Relaxed structures: I41/amd ScVO4(100) on P3121 BaZnO2(10-10)

1 cell of ScVO4(100) on 1 of BaZnO2(10-10), with [001] along [1-210]; the film is strained by −1.1% and −4.2% in the plane and +2.2% along its normal. The learned potential PET-MAD placed the film on the substrate, for up to three pairs of terminations. DFT then relaxed up to 6 Å on each side of the interface, with the rest of the substrate held and the rest of the film rigid, and the same atoms of each slab alone.

The interface (12 Ba, 72 O, 12 Sc, 12 V and 12 Zn atoms), relaxed in r2SCAN+rVV10:
120
Lattice="5.8628 0 0 0 6.7012 0 0 0 53.76" pbc="T T F"
Ba 0.861 4.152 6.898
O 4.23 4.737 6.937
O 5.412 1.936 7.597
Zn 1.092 1.004 7.867
Zn 4.059 3.288 8.171
O 2.418 2.29 8.355
Ba 3.96 6.571 8.565
O 1.3 6.035 8.676
O 4.948 4.135 9.812
Zn 0.445 5.524 10.366
Ba 0.842 2.341 10.504
O 5.129 0.277 11.058
O 1.328 4.746 11.911
Ba 3.945 4.467 12.153
Zn 4.147 1.117 12.503
O 2.423 1.955 12.543
O 5.354 2.512 13.33
Zn 1.215 3.351 13.37
Ba 1.014 0 13.72
O 4.259 6.423 13.962
O 2.112 4.189 14.843
Ba 3.836 2.234 15.475
Zn 3.432 5.584 15.475
O 2.112 0.278 16.107
O 4.259 4.746 16.988
Ba 1.014 4.467 17.231
Zn 1.215 1.117 17.58
O 5.354 1.955 17.621
O 2.423 2.512 18.407
Zn 4.147 3.351 18.448
Ba 3.945 0 18.797
O 1.328 6.423 19.039
O 5.044 4.189 19.92
Ba 0.904 2.234 20.552
Zn 0.501 5.584 20.552
O 5.029 0.275 21.139
O 1.313 4.811 22.092
Ba 3.927 4.508 22.277
Zn 4.136 1.119 22.573
O 2.451 1.989 22.762
O 5.415 2.514 23.334
Zn 1.226 3.414 23.535
Ba 0.956 0.018 23.985
O 4.252 6.452 24.075
O 2.211 4.267 24.948
Ba 3.844 2.285 25.388
Zn 3.382 5.665 25.596
O 2.273 0.423 26.301
O 4.467 4.427 26.967
O 5.431 0.705 27.077
O 0.992 2.936 27.927
Sc 1.542 0.805 28.06
V 5.758 4.223 28.139
O 3.347 2.172 28.229
O 1.052 5.447 28.336
V 4.43 0.832 28.437
Sc 2.84 4.204 28.493
O 3.382 6.214 28.646
O 4.908 4.066 29.578
O 5.466 0.988 29.727
O 1.891 0.901 30.463
O 2.597 4.089 30.486
O 0.44 5.484 31.731
V 2.918 0.832 31.779
Sc 5.861 0.842 31.8
O 4.01 2.131 31.835
O 0.418 2.902 31.84
V 1.506 4.18 31.794
Sc 4.459 4.17 31.771
O 3.995 6.211 31.753
O 1.871 0.833 33.113
O 2.532 4.187 33.114
O 5.464 0.834 33.906
O 4.802 4.185 33.907
Sc 1.496 0.834 35.24
V 4.428 0.835 35.24
O 3.331 2.12 35.238
O 1.068 2.897 35.236
Sc 2.909 4.185 35.24
V 5.839 4.185 35.24
O 1.07 5.473 35.244
O 3.336 6.249 35.242
O 5.464 0.836 36.575
O 4.802 4.183 36.574
O 1.871 0.835 37.368
O 2.532 4.185 37.367
V 2.908 0.835 38.701
Sc 5.84 0.834 38.702
O 4.001 2.122 38.705
O 0.405 2.898 38.703
V 1.496 4.186 38.701
Sc 4.427 4.185 38.701
O 0.4 5.471 38.699
O 3.999 6.248 38.697
O 1.871 0.833 40.035
O 2.532 4.187 40.036
O 5.464 0.834 40.829
O 4.802 4.185 40.83
V 4.424 0.834 42.146
O 3.348 2.133 42.143
O 1.056 2.883 42.139
V 5.846 4.185 42.145
O 1.057 5.485 42.145
O 3.351 6.235 42.145
Sc 1.509 0.834 42.173
Sc 2.9 4.185 42.17
O 5.48 0.835 43.47
O 4.792 4.182 43.469
O 1.912 0.833 44.284
O 2.496 4.178 44.281
Sc 5.855 0.831 45.509
Sc 4.418 4.181 45.511
V 2.868 0.832 45.701
O 4.011 2.11 45.74
O 0.4 2.904 45.74
V 1.543 4.181 45.698
O 0.4 5.459 45.735
O 4.01 6.254 45.738
O 1.675 0.83 46.858
O 2.737 4.185 46.857

The strained slab of I41/amd ScVO4(100) alone (48 O, 12 Sc and 12 V atoms), relaxed in r2SCAN+rVV10:
72
Lattice="5.8628 0 0 0 6.7012 0 0 0 33.6" pbc="T T F"
O 5.693 0.839 6.91
O 4.629 4.188 6.91
O 3.353 2.116 8.048
O 1.105 2.91 8.049
O 1.105 5.467 8.049
O 3.353 6.261 8.048
V 4.502 0.838 8.069
V 5.819 4.189 8.07
Sc 1.52 0.838 8.255
Sc 2.938 4.189 8.255
O 5.444 0.838 9.491
O 4.875 4.189 9.491
O 1.877 0.839 10.305
O 2.58 4.19 10.305
V 2.938 0.84 11.625
Sc 5.854 0.84 11.593
O 4.012 2.142 11.628
O 0.444 2.888 11.627
V 1.517 4.19 11.624
Sc 4.464 4.19 11.593
O 0.443 5.492 11.626
O 4.012 6.239 11.627
O 1.896 0.839 12.941
O 2.558 4.193 12.942
O 5.489 0.84 13.735
O 4.827 4.191 13.736
Sc 1.521 0.84 15.069
V 4.453 0.841 15.069
O 3.356 2.126 15.067
O 1.093 2.903 15.065
V 0.002 4.191 15.069
Sc 2.934 4.19 15.069
O 1.095 5.478 15.072
O 3.361 6.255 15.071
O 5.489 0.842 16.404
O 4.827 4.189 16.403
O 1.896 0.841 17.197
O 2.558 4.191 17.196
Sc 0.003 0.84 18.53
V 2.933 0.84 18.53
O 4.027 2.128 18.534
O 0.43 2.904 18.532
V 1.521 4.192 18.53
Sc 4.452 4.19 18.53
O 0.425 5.476 18.528
O 4.025 6.253 18.526
O 1.896 0.839 19.864
O 2.558 4.193 19.865
O 5.489 0.84 20.657
O 4.827 4.191 20.658
Sc 1.535 0.84 22.002
V 4.449 0.84 21.974
O 3.374 2.139 21.971
O 1.081 2.889 21.968
V 0.009 4.19 21.973
Sc 2.926 4.19 21.998
O 1.082 5.491 21.973
O 3.376 6.241 21.974
O 5.505 0.841 23.299
O 4.817 4.188 23.298
O 1.938 0.838 24.113
O 2.521 4.184 24.109
Sc 0.018 0.837 25.338
Sc 4.444 4.187 25.34
V 2.893 0.837 25.529
V 1.569 4.187 25.527
O 4.036 2.115 25.569
O 0.425 2.91 25.569
O 0.426 5.465 25.563
O 4.035 6.26 25.566
O 1.7 0.836 26.687
O 2.762 4.19 26.686

The interface (12 Ba, 72 O, 12 Sc, 12 V and 12 Zn atoms), relaxed in r2SCAN+rVV10:
120
Lattice="5.8628 0 0 0 6.7012 0 0 0 53.76" pbc="T T F"
Ba 0.974 6.277 6.53
O 4.53 0.009 7.014
O 2.1 4.282 7.514
Zn 3.482 5.579 8.115
Ba 3.741 2.219 8.157
O 2.033 0.324 8.733
O 4.239 4.763 9.696
Ba 1.034 4.463 9.914
Zn 1.183 1.115 10.254
O 5.344 1.979 10.278
O 2.438 2.486 11.051
Zn 4.152 3.363 11.113
Ba 3.942 0.011 11.473
O 1.313 6.441 11.722
O 5.044 4.189 12.596
Ba 0.904 2.234 13.228
Zn 0.501 5.584 13.228
O 5.044 0.278 13.86
O 1.328 4.746 14.741
Ba 3.945 4.467 14.984
Zn 4.147 1.117 15.333
O 2.423 1.955 15.374
O 5.354 2.512 16.16
Zn 1.215 3.351 16.201
Ba 1.014 0 16.55
O 4.259 6.423 16.792
O 2.112 4.189 17.673
Ba 3.836 2.234 18.305
Zn 3.432 5.584 18.305
O 2.112 0.278 18.938
O 4.259 4.746 19.819
Ba 1.014 4.467 20.061
Zn 1.215 1.117 20.41
O 5.354 1.955 20.451
O 2.459 2.506 21.138
Zn 4.154 3.379 21.291
Ba 3.964 6.695 21.724
O 1.313 6.445 21.89
O 5.026 4.266 22.754
Ba 0.923 2.214 23.173
Zn 0.605 5.601 23.476
O 5.175 0.21 24.262
O 1.493 4.528 24.741
O 2.844 2.033 24.926
Ba 4.034 4.61 25.205
Zn 4.443 1.338 25.604
Zn 1.47 2.966 25.867
O 5.601 2.614 26.646
O 3.466 6.459 27.391
O 2.391 3.05 27.587
O 0.981 5.124 28.387
V 2.156 6.371 28.526
O 1.016 0.942 28.641
Sc 0.43 2.987 28.569
O 4.573 4.329 28.768
V 3.461 3.037 28.895
Sc 5.061 6.383 28.886
O 4.513 1.702 28.993
O 2.983 6.269 29.988
O 2.467 3.135 30.217
O 0.152 3.05 30.878
O 5.31 6.321 30.901
O 1.621 0.965 32.169
O 3.926 1.701 32.217
V 5 3.018 32.212
O 1.632 5.084 32.235
V 0.545 6.368 32.208
Sc 3.454 6.361 32.179
Sc 2.057 3.024 32.26
O 3.922 4.326 32.267
O 0.197 3.023 33.54
O 5.398 6.37 33.539
O 2.467 3.021 34.333
O 3.128 6.371 34.333
O 0.996 0.956 35.664
O 4.596 1.733 35.662
Sc 0.573 3.021 35.667
V 3.504 3.021 35.667
O 4.598 4.309 35.67
O 1.001 5.085 35.668
V 2.092 6.372 35.666
Sc 5.023 6.371 35.666
O 2.467 3.019 37
O 3.128 6.373 37.001
O 0.197 3.021 37.794
O 5.398 6.372 37.795
O 1.666 0.958 39.131
O 3.932 1.734 39.129
Sc 2.092 3.02 39.127
V 5.024 3.022 39.128
O 3.927 4.307 39.125
O 1.664 5.083 39.123
V 0.573 6.372 39.128
Sc 3.505 6.371 39.128
O 0.197 3.023 40.462
O 5.398 6.37 40.461
O 2.467 3.021 41.256
O 3.128 6.371 41.255
O 1.013 0.969 42.569
O 4.583 1.719 42.566
Sc 0.565 3.02 42.596
V 3.511 3.02 42.571
O 4.584 4.321 42.571
O 1.015 5.071 42.571
V 2.089 6.371 42.572
Sc 5.037 6.371 42.599
O 2.456 3.018 43.895
O 3.144 6.372 43.896
O 0.161 3.014 44.707
O 5.44 6.37 44.711
Sc 2.083 3.017 45.937
Sc 3.52 6.368 45.935
V 5.071 3.017 46.124
V 0.533 6.369 46.127
O 1.675 0.945 46.166
O 3.928 1.74 46.166
O 3.928 4.295 46.161
O 1.675 5.09 46.164
O 0.401 3.02 47.283
O 5.202 6.367 47.284

The interface (12 Ba, 72 O, 12 Sc, 12 V and 12 Zn atoms), relaxed in r2SCAN+rVV10:
120
Lattice="5.8628 0 0 0 6.7012 0 0 0 56" pbc="T T F"
O 5.218 1.656 7.095
Zn 1.134 1.402 7.37
Zn 4.291 2.989 8.026
O 2.515 2.436 8.072
Ba 3.896 6.457 8.192
O 1.398 6.549 8.585
O 4.978 4.204 9.284
Zn 0.502 5.571 9.924
Ba 0.913 2.254 10.131
O 4.96 0.233 10.614
O 1.249 4.733 11.51
Ba 3.94 4.493 11.736
Zn 4.146 1.11 12.109
O 2.423 1.955 12.172
O 5.354 2.512 12.959
Zn 1.215 3.351 12.999
Ba 1.014 0 13.348
O 4.259 6.423 13.591
O 2.112 4.189 14.472
Ba 3.836 2.234 15.104
Zn 3.432 5.584 15.104
O 2.112 0.278 15.736
O 4.259 4.746 16.617
Ba 1.014 4.467 16.86
Zn 1.215 1.117 17.209
O 5.354 1.955 17.25
O 2.423 2.512 18.036
Zn 4.147 3.351 18.077
Ba 3.945 0 18.426
O 1.328 6.423 18.668
O 5.044 4.189 19.549
Ba 0.904 2.234 20.181
Zn 0.501 5.584 20.181
O 5.044 0.278 20.814
O 1.316 4.705 21.674
Ba 3.952 4.438 21.949
Zn 4.173 1.093 22.322
O 2.457 1.969 22.351
O 5.355 2.486 23.145
Zn 1.199 3.341 23.165
Ba 1.072 6.694 23.471
O 4.311 6.377 23.721
O 2.075 4.189 24.632
Ba 3.754 2.274 25.296
Zn 3.51 5.601 25.301
O 2.184 0.254 25.83
O 4.404 4.472 26.535
Ba 0.927 4.992 26.873
O 0.4 0.042 29.089
O 1.464 3.402 29.097
O 2.744 1.341 30.246
O 2.744 5.481 30.216
V 1.602 0.063 30.266
O 4.999 2.11 30.261
V 0.278 3.386 30.293
O 5.01 4.672 30.273
Sc 4.571 0.042 30.46
Sc 3.176 3.407 30.457
O 0.672 0.049 31.679
O 1.23 3.395 31.69
O 4.235 0.043 32.49
O 3.522 3.409 32.49
Sc 0.251 0.049 33.817
V 3.167 0.051 33.817
O 2.092 1.352 33.815
O 5.66 2.098 33.815
Sc 1.642 3.401 33.823
V 4.586 3.401 33.817
O 5.664 4.702 33.821
O 2.09 5.451 33.82
O 4.206 0.052 35.137
O 3.544 3.399 35.136
O 0.613 0.05 35.931
O 1.275 3.401 35.93
Sc 4.582 0.05 37.264
V 1.651 0.05 37.264
O 2.744 1.338 37.267
O 5.01 2.114 37.266
V 0.239 3.401 37.264
Sc 3.169 3.4 37.264
O 5.005 4.686 37.261
O 2.742 5.463 37.26
O 0.613 0.048 38.597
O 1.275 3.403 38.598
O 4.206 0.05 39.391
O 3.544 3.401 39.392
Sc 0.238 0.049 40.725
V 3.17 0.051 40.725
O 2.073 1.336 40.722
O 5.673 2.113 40.721
Sc 1.651 3.4 40.725
V 4.582 3.401 40.725
O 5.675 4.688 40.728
O 2.079 5.464 40.727
O 4.206 0.052 42.059
O 3.544 3.399 42.059
O 0.613 0.05 42.853
O 1.275 3.401 42.852
V 1.657 0.049 44.168
Sc 4.574 0.05 44.193
O 2.731 1.35 44.168
O 5.024 2.1 44.168
V 0.235 3.4 44.169
Sc 3.183 3.4 44.197
O 5.022 4.699 44.166
O 2.729 5.449 44.163
O 0.603 0.047 45.493
O 1.291 3.402 45.493
O 4.17 0.043 46.304
O 3.586 3.399 46.308
Sc 0.229 0.046 47.535
Sc 1.666 3.397 47.532
V 3.217 0.046 47.722
V 4.542 3.398 47.724
O 2.074 1.324 47.758
O 5.684 2.119 47.761
O 5.684 4.676 47.764
O 2.074 5.47 47.764
O 4.41 0.05 48.88
O 3.349 3.396 48.882
